Relaxed crystal structures

Sr3Lu4O9 (R32), relaxed in r2SCAN0:
{"group": "R32", "cell": {"a": 5.85, "c": 24.648}, "sites": [["Sr", "3a", 0, 0, 0], ["Sr", "6c", 0, 0, 0.4129], ["Lu", "6c", 0, 0, 0.1559], ["Lu", "6c", 0, 0, 0.2816], ["O", "9d", 0.584, 0, 0], ["O", "18f", 0.0142, 0.418, 0.4436]]}

Lu4Be3O9 (P21/c), relaxed in r2SCAN0:
{"group": "P2_1/c", "cell": {"a": 3.435, "b": 21.827, "c": 10.145, "beta": 90.25}, "sites": [["Lu", "4e", 0.6935, 0.0662, 0.3222], ["Lu", "4e", 0.1793, 0.1019, 0.0274], ["Lu", "4e", 0.6748, 0.1816, 0.7951], ["Lu", "4e", 0.1731, 0.2124, 0.495], ["Be", "4e", 0.7543, 0.9114, 0.4074], ["Be", "4e", 0.333, 0.9679, 0.2118], ["Be", "4e", 0.6764, 0.3018, 0.7058], ["O", "4e", 0.5752, 0.9674, 0.3417], ["O", "4e", 0.1806, 0.0332, 0.1862], ["O", "4e", 0.6778, 0.0831, 0.8923], ["O", "4e", 0.1706, 0.1474, 0.6698], ["O", "4e", 0.6738, 0.2117, 0.3539], ["O", "4e", 0.1913, 0.0985, 0.4413], ["O", "4e", 0.6824, 0.1325, 0.1563], ["O", "4e", 0.1758, 0.19, 0.9308], ["O", "4e", 0.6742, 0.244, 0.6218]]}

Lu4Be3O9 (Pnn2), relaxed in r2SCAN0:
{"group": "Pnn2", "cell": {"a": 14.65, "b": 5.728, "c": 9.225}, "sites": [["Lu", "4c", 0.1446, -0.0324, 0], ["Lu", "2b", 0, 0.5, 0.4701], ["Lu", "2a", 0, 0, 0.6643], ["Lu", "4c", 0.3338, -0.0294, 0.289], ["Lu", "4c", 0.3302, -0.0385, 0.6884], ["Be", "4c", 0.0307, 0.3287, -0.0116], ["Be", "4c", 0.3433, 0.2456, -0.0123], ["Be", "4c", 0.6895, 0.2703, -0.0041], ["O", "4c", 0.9224, 0.388, -0.0185], ["O", "4c", 0.2402, 0.2973, -0.0109], ["O", "4c", 0.5891, 0.2986, 0.0227], ["O", "4c", 0.0723, 0.2099, 0.1257], ["O", "4c", 0.4015, 0.2026, 0.1309], ["O", "4c", 0.7513, 0.2133, 0.132], ["O", "4c", 0.0704, 0.1899, 0.8459], ["O", "4c", 0.3922, 0.157, 0.8529], ["O", "4c", 0.7473, 0.2281, 0.8538]]}

Sr3Lu4O9 (P2/m), relaxed in r2SCAN0:
{"group": "P2/m", "cell": {"a": 5.665, "b": 3.391, "c": 15.409, "beta": 101.62}, "sites": [["Sr", "1a", 0, 0, 0], ["Sr", "2m", 0.914, 0, 0.3885], ["Lu", "2m", 0.4545, 0, 0.1931], ["Lu", "2n", 0.9546, 0.5, 0.1947], ["O", "2m", 0.7587, 0, 0.122], ["O", "2n", 0.2333, 0.5, 0.1141], ["O", "2m", 0.1552, 0, 0.2685], ["O", "2n", 0.6651, 0.5, 0.2709], ["O", "1f", 0, 0.5, 0.5]]}

Na6Lu8O12(O2)3 (P21/c), relaxed in r2SCAN:
{"group": "P2_1/c", "cell": {"a": 24.576, "b": 5.717, "c": 5.982, "beta": 97.13}, "sites": [["Lu", "4e", 0.0477, 0.0011, 0.324], ["Lu", "4e", 0.1174, -0.0038, 0.8121], ["Lu", "4e", 0.2132, 0.4901, 0.9553], ["Lu", "4e", 0.2864, 0.4949, 0.4283], ["Na", "4e", 0.344, 0.5124, 0.9099], ["Na", "4e", 0.426, 0.2993, 0.2902], ["Na", "4e", 0.4499, 0.7261, 0.6644], ["O", "4e", 0.0336, 0.8478, 0.6724], ["O", "4e", 0.0828, 0.2937, 0.5681], ["O", "4e", 0.1322, 0.8516, 0.4621], ["O", "4e", 0.1986, 0.362, 0.316], ["O", "4e", 0.256, 0.8054, 0.2122], ["O", "4e", 0.2906, 0.3292, 0.1101], ["O", "4e", 0.3822, 0.6349, 0.3749], ["O", "4e", 0.379, 0.4541, 0.5559], ["O", "4e", 0.4838, 0.4064, 0.0506]]}

Na4Hf3O7(O2) (P212121), relaxed in r2SCAN0:
{"group": "P2_12_12_1", "cell": {"a": 9.051, "b": 9.348, "c": 9.514}, "sites": [["Hf", "4a", 0.6174, 0.8706, 0.6323], ["Hf", "4a", 0.6254, 0.6219, 0.863], ["Hf", "4a", 0.8637, 0.6186, 0.6108], ["Na", "4a", 0.8578, 0.8564, 0.9034], ["Na", "4a", 0.3877, 0.3792, 0.3767], ["Na", "4a", 0.3612, 0.6191, 0.6256], ["Na", "4a", 0.6108, 0.6282, 0.3662], ["O", "4a", 0.1165, 0.1084, 0.1112], ["O", "4a", 0.6238, 0.6466, 0.6431], ["O", "4a", 0.0848, 0.8766, 0.9006], ["O", "4a", 0.2358, 0.9065, 0.938], ["O", "4a", 0.9078, 0.1331, 0.9103], ["O", "4a", 0.8946, 0.9153, 0.1442], ["O", "4a", 0.8558, 0.604, 0.8172], ["O", "4a", 0.8429, 0.842, 0.6116], ["O", "4a", 0.6241, 0.8381, 0.8535]]}

Na6Ho8O12(O2)3 (P21/c), relaxed in r2SCAN0:
{"group": "P2_1/c", "cell": {"a": 24.557, "b": 5.792, "c": 6.017, "beta": 97.09}, "sites": [["Ho", "4e", 0.048, 0.0011, 0.3208], ["Ho", "4e", 0.1193, 0.9966, 0.8084], ["Ho", "4e", 0.2159, 0.4906, 0.946], ["Ho", "4e", 0.2907, 0.4946, 0.4203], ["Na", "4e", 0.3468, 0.5181, 0.9003], ["Na", "4e", 0.4268, 0.3007, 0.2871], ["Na", "4e", 0.4514, 0.7295, 0.6691], ["O", "4e", 0.0345, 0.8493, 0.6703], ["O", "4e", 0.0839, 0.2915, 0.5648], ["O", "4e", 0.1336, 0.8528, 0.4575], ["O", "4e", 0.2017, 0.3628, 0.3071], ["O", "4e", 0.2595, 0.8036, 0.2025], ["O", "4e", 0.2945, 0.3323, 0.0982], ["O", "4e", 0.3844, 0.6331, 0.3808], ["O", "4e", 0.3837, 0.4592, 0.5584], ["O", "4e", 0.4836, 0.4087, 0.0454]]}

Na6Tb8O12(O2)3 (P21/c), relaxed in r2SCAN0:
{"group": "P2_1/c", "cell": {"a": 24.682, "b": 5.88, "c": 6.079, "beta": 97.06}, "sites": [["Tb", "4e", 0.0482, 0.0006, 0.3184], ["Tb", "4e", 0.1207, 0.9972, 0.8074], ["Tb", "4e", 0.2177, 0.4921, 0.94], ["Tb", "4e", 0.2934, 0.4934, 0.4164], ["Na", "4e", 0.3492, 0.5249, 0.8964], ["Na", "4e", 0.4271, 0.3013, 0.2853], ["Na", "4e", 0.453, 0.7314, 0.6719], ["O", "4e", 0.035, 0.8503, 0.6695], ["O", "4e", 0.0847, 0.2903, 0.5631], ["O", "4e", 0.1346, 0.8528, 0.4556], ["O", "4e", 0.2038, 0.3619, 0.3018], ["O", "4e", 0.2617, 0.8026, 0.1967], ["O", "4e", 0.2974, 0.336, 0.0902], ["O", "4e", 0.387, 0.6322, 0.3834], ["O", "4e", 0.3867, 0.4623, 0.5606], ["O", "4e", 0.4831, 0.4099, 0.0419]]}

Cs4Hf3O7(O2) (P21/m), relaxed in r2SCAN:
{"group": "P2_1/m", "cell": {"a": 13.637, "b": 6.054, "c": 8.017, "beta": 108.96}, "sites": [["Hf", "2a", 0, 0, 0], ["Hf", "2e", 0.274, 0.25, 0.211], ["Hf", "2e", 0.7278, 0.25, 0.9521], ["Cs", "2e", 0.1325, 0.25, 0.6447], ["Cs", "2e", 0.8246, 0.25, 0.5628], ["Cs", "2e", 0.4297, 0.25, 0.8617], ["Cs", "2e", 0.5558, 0.25, 0.433], ["O", "2e", 0.3014, 0.25, 0.4575], ["O", "4f", 0.7129, 0.1261, 0.188], ["O", "2e", 0.0071, 0.25, 0.1777], ["O", "2e", 0, 0.25, 0.8308], ["O", "4f", 0.1706, -0.008, 0.0866], ["O", "4f", 0.3719, -0.0052, 0.1857]]}

Cs4Hf3O7(O2) (P-1), relaxed in r2SCAN:
{"group": "P-1", "cell": {"a": 13.218, "b": 6.065, "c": 8.325, "alpha": 89.9, "beta": 108.11, "gamma": 90.51}, "sites": [["Hf", "1a", 0, 0, 0], ["Hf", "1c", 0, 0.5, 0], ["Hf", "2i", 0.2803, 0.2784, 0.2212], ["Hf", "2i", 0.7203, 0.2203, 0.9273], ["Cs", "2i", 0.1422, 0.455, 0.6904], ["Cs", "2i", 0.8717, 0.0417, 0.5547], ["Cs", "2i", 0.4245, 0.2357, 0.8578], ["Cs", "2i", 0.5785, 0.2577, 0.4422], ["O", "2i", 0.2946, 0.2783, 0.455], ["O", "2i", 0.7485, 0.1259, 0.178], ["O", "2i", 0.657, 0.2834, 0.1248], ["O", "2i", -0.0021, 0.2502, 0.1668], ["O", "2i", 0.0055, 0.2507, 0.8378], ["O", "2i", 0.1731, 1.0099, 0.1134], ["O", "2i", 0.1743, 0.5171, 0.0781], ["O", "2i", 0.3798, 1.03, 0.1915], ["O", "2i", 0.3802, 0.5366, 0.2113]]}

Cs4Hf3O7(O2) (P-1), relaxed in r2SCAN:
{"group": "P-1", "cell": {"a": 7.049, "b": 5.783, "c": 16.378, "alpha": 89.12, "beta": 98.59, "gamma": 88.83}, "sites": [["Hf", "2i", 0.9844, 0.2486, 0.0383], ["Hf", "2i", 0.802, 0.2352, 0.2559], ["Hf", "2i", 0.7352, 0.7339, 0.3259], ["Cs", "2i", 0.196, 0.7309, 0.2061], ["Cs", "2i", 0.5705, 0.7495, 0.0786], ["Cs", "2i", 0.8213, 0.2744, 0.5089], ["Cs", "2i", 0.3366, 0.222, 0.3629], ["O", "2i", 0.9176, 0.2435, 0.152], ["O", "2i", 0.7069, 0.8077, 0.4494], ["O", "2i", 0.5483, 0.6566, 0.4109], ["O", "2i", 0.1807, -0.0085, 0.0291], ["O", "2i", 0.1798, 0.5002, 0.0306], ["O", "2i", 0.9542, -0.0348, 0.3214], ["O", "2i", 0.9349, 0.4621, 0.3396], ["O", "2i", 0.5924, 0.0005, 0.2572], ["O", "2i", 0.6062, 0.5031, 0.2427]]}

Cs6Lu8O12(O2)3 (P-1), relaxed in r2SCAN:
{"group": "P-1", "cell": {"a": 5.749, "b": 5.657, "c": 42.082, "alpha": 87.78, "beta": 94.27, "gamma": 120.57}, "sites": [["Lu", "2i", 0.3362, 0.6646, 0.0086], ["Lu", "2i", 0.0263, 1.0004, 0.0495], ["Lu", "2i", 0.7025, 0.3297, 0.0673], ["Lu", "2i", 0.3924, 0.6655, 0.1078], ["Lu", "2i", 0.0644, 0.9944, 0.1252], ["Lu", "2i", 0.7545, 0.3296, 0.1698], ["Lu", "2i", 0.4279, 0.6614, 0.1822], ["Lu", "2i", 0.1142, 0.9913, 0.221], ["Cs", "2i", 0.7967, 0.3315, 0.2575], ["Cs", "2i", 0.4505, 0.5959, 0.2944], ["Cs", "2i", 0.1372, 0.9329, 0.3405], ["Cs", "2i", 0.8095, 0.2138, 0.3868], ["Cs", "2i", 0.4886, 0.5525, 0.4312], ["Cs", "2i", 0.1605, 0.8308, 0.4778], ["O", "2i", 0.3906, 0.3328, 0.0292], ["O", "2i", 0.6824, 0.0381, 0.0293], ["O", "2i", 0.9773, 0.6267, 0.0292], ["O", "2i", 0.3367, 0.9951, 0.0874], ["O", "2i", 0.0482, 0.2931, 0.0873], ["O", "2i", 0.7502, 0.7045, 0.0874], ["O", "2i", 0.1106, 0.6563, 0.1459], ["O", "2i", 0.4163, 0.3666, 0.1459], ["O", "2i", 0.7081, 0.9654, 0.1459], ["O", "2i", 0.0908, 0.3333, 0.2056], ["O", "2i", 0.7707, 0.6404, 0.2041], ["O", "2i", 0.4621, 1.017, 0.2042], ["O", "2i", 0.2437, 0.9512, 0.273], ["O", "2i", 1.0043, 0.9871, 0.2728], ["O", "2i", 0.5646, 0.5172, 0.3653], ["O", "2i", 0.3794, 0.6293, 0.3617], ["O", "2i", 0.9189, 0.1373, 0.4562], ["O", "2i", 0.7306, 0.2458, 0.4528]]}

Cs6Lu8O12(O2)3 (P-1), relaxed in r2SCAN0:
{"group": "P-1", "cell": {"a": 5.758, "b": 5.634, "c": 41.772, "alpha": 88.42, "beta": 94.39, "gamma": 120.63}, "sites": [["Lu", "2i", 0.3363, 0.6654, 0.0086], ["Lu", "2i", 0.0302, 0.007, 0.0499], ["Lu", "2i", 0.7071, 0.3373, 0.0676], ["Lu", "2i", 0.4009, 0.6788, 0.1086], ["Lu", "2i", 0.0731, 1.0091, 0.1259], ["Lu", "2i", 0.7675, 0.3506, 0.171], ["Lu", "2i", 0.4415, 0.683, 0.1833], ["Lu", "2i", 0.1312, 1.0179, 0.2224], ["Cs", "2i", 0.816, 0.3619, 0.2591], ["Cs", "2i", 0.4706, 0.6295, 0.2958], ["Cs", "2i", 0.1613, 0.9718, 0.3421], ["Cs", "2i", 0.8176, 0.231, 0.3877], ["Cs", "2i", 0.5033, 0.5756, 0.4317], ["Cs", "2i", 0.1569, 0.8276, 0.478], ["O", "2i", 0.3936, 0.3362, 0.0294], ["O", "2i", 0.6847, 0.0416, 0.0295], ["O", "2i", 0.9792, 0.63, 0.0293], ["O", "2i", 0.3423, 1.0056, 0.0879], ["O", "2i", 0.0547, 0.3039, 0.0879], ["O", "2i", 0.7567, 0.7154, 0.088], ["O", "2i", 0.1223, 0.6742, 0.147], ["O", "2i", 0.4268, 0.3838, 0.1469], ["O", "2i", 0.719, 0.9827, 0.1468], ["O", "2i", 0.1061, 0.3591, 0.2071], ["O", "2i", 0.7851, 0.6648, 0.2055], ["O", "2i", 0.4775, 0.042, 0.2055], ["O", "2i", 0.2653, 0.9905, 0.2747], ["O", "2i", 0.0247, 1.016, 0.2745], ["O", "2i", 0.5946, 0.5649, 0.3657], ["O", "2i", 0.3828, 0.6373, 0.3633], ["O", "2i", 0.9391, 0.1695, 0.4559], ["O", "2i", 0.7214, 0.2337, 0.4538]]}

Cs6Lu8O12(O2)3 (P-1), relaxed in r2SCAN0:
{"group": "P-1", "cell": {"a": 5.81, "b": 5.678, "c": 20.713, "alpha": 100.09, "beta": 82.38, "gamma": 120.68}, "sites": [["Lu", "2i", 0.3268, 0.6733, 0.0179], ["Lu", "2i", 0.9747, 0.0576, 0.1081], ["Lu", "2i", 0.6363, 0.4026, 0.1344], ["Lu", "2i", 0.2861, 0.7741, 0.2119], ["Cs", "2i", 0.9323, 0.1529, 0.288], ["Cs", "2i", 0.5511, 0.4586, 0.3599], ["Cs", "2i", 0.1944, 0.8457, 0.4555], ["O", "2i", 0.3569, 0.3619, 0.0603], ["O", "2i", 0.6556, 0.0673, 0.0603], ["O", "2i", 0.9523, 0.6648, 0.0601], ["O", "2i", 0.2761, 0.1008, 0.1819], ["O", "2i", 0.9572, 0.4043, 0.1785], ["O", "2i", 0.6502, 0.7832, 0.1786], ["O", "2i", 0.3662, 0.8, 0.3181], ["O", "2i", 0.1252, 0.8208, 0.3181], ["O", "2i", 0.6039, 0.4653, 0.5023]]}

RbErO2 (R-3m), relaxed in r2SCAN0:
{"group": "R-3m", "cell": {"a": 3.421, "c": 19.4}, "sites": [["Rb", "3a", 0, 0, 0], ["Er", "3b", 0, 0, 0.5], ["O", "6c", 0, 0, 0.2247]]}

Rb6Er8O12(O2)3 (P-1), relaxed in r2SCAN0:
{"group": "P-1", "cell": {"a": 5.757, "b": 5.64, "c": 39.187, "alpha": 88.78, "beta": 94.3, "gamma": 120.66}, "sites": [["Er", "2i", 0.3366, 0.6659, 0.0093], ["Er", "2i", 0.0311, 0.0097, 0.0537], ["Er", "2i", 0.7087, 0.3412, 0.0728], ["Er", "2i", 0.4033, 0.6848, 0.1171], ["Er", "2i", 0.0759, 0.016, 0.1355], ["Er", "2i", 0.7711, 0.3597, 0.1846], ["Er", "2i", 0.4452, 0.6926, 0.1974], ["Er", "2i", 0.1343, 0.0302, 0.2385], ["Rb", "2i", 0.8192, 0.3695, 0.276], ["Rb", "2i", 0.4699, 0.6424, 0.3051], ["Rb", "2i", 0.1767, 0.9993, 0.3593], ["Rb", "2i", 0.8109, 0.2346, 0.3912], ["Rb", "2i", 0.5169, 0.5963, 0.4395], ["Rb", "2i", 0.1469, 0.8185, 0.4762], ["O", "2i", 0.3954, 0.3377, 0.0316], ["O", "2i", 0.6858, 0.0446, 0.0317], ["O", "2i", 0.979, 0.6307, 0.0316], ["O", "2i", 0.3432, 0.0098, 0.0947], ["O", "2i", 0.057, 0.3083, 0.0946], ["O", "2i", 0.7584, 0.7212, 0.0946], ["O", "2i", 0.1256, 0.6831, 0.1584], ["O", "2i", 0.4295, 0.3916, 0.1583], ["O", "2i", 0.7235, 0.99, 0.1584], ["O", "2i", 0.1086, 0.376, 0.2234], ["O", "2i", 0.7818, 0.6672, 0.2223], ["O", "2i", 0.4869, 0.0531, 0.2216], ["O", "2i", 0.2804, 0.0238, 0.2932], ["O", "2i", 0.0317, 0.0376, 0.2935], ["O", "2i", 0.6198, 0.6124, 0.3734], ["O", "2i", 0.3656, 0.6189, 0.3734], ["O", "2i", 0.9594, 0.2044, 0.4576], ["O", "2i", 0.702, 0.2053, 0.4576]]}
